Relaxed surfaces of Si2Te3 (C2/c)

Miller indices refer to the conventional cell with roughly a = 13.5 Å, b = 7.8 Å, c = 7.2 Å, beta = 90.5°. A slab's termination, or an adsorbate's site, needn't be the most stable one. Unless it was free, the lattice is the bulk crystal's, which may come from another functional.

A (310) slab (12 Si and 18 Te atoms), relaxed in r2SCAN:
30
Lattice="6.9138 0 0 0.3732 13.0364 0 0 0 27.1933" pbc="T T F"
Te 2.219 12.584 7.167
Te 5.182 2.012 8.313
Te 5.676 10.825 8.369
Si 4.24 12.916 8.598
Si 0.791 12.028 9.2
Si 6.523 0.957 10.166
Si 3.057 0.061 10.78
Te 1.64 2.182 10.959
Te 2.207 6.634 11.056
Te 2.1 10.974 11.089
Te 5.66 4.762 12.143
Te 5.098 0.348 12.2
Te 5.555 9.004 12.371
Si 4.237 6.852 12.502
Si 0.78 5.911 13.041
Si 6.88 7.798 14.152
Si 3.423 6.857 14.692
Te 2.105 4.706 14.822
Te 2.189 0.325 14.994
Te 2 8.948 15.05
Te 5.56 2.735 16.104
Te 5.453 7.075 16.137
Te 6.02 11.527 16.234
Si 4.23 0.612 16.414
Si 1.137 12.753 17.027
Si 6.869 1.682 17.993
Si 3.42 0.794 18.595
Te 1.985 2.884 18.824
Te 2.478 11.697 18.88
Te 5.441 1.125 20.027
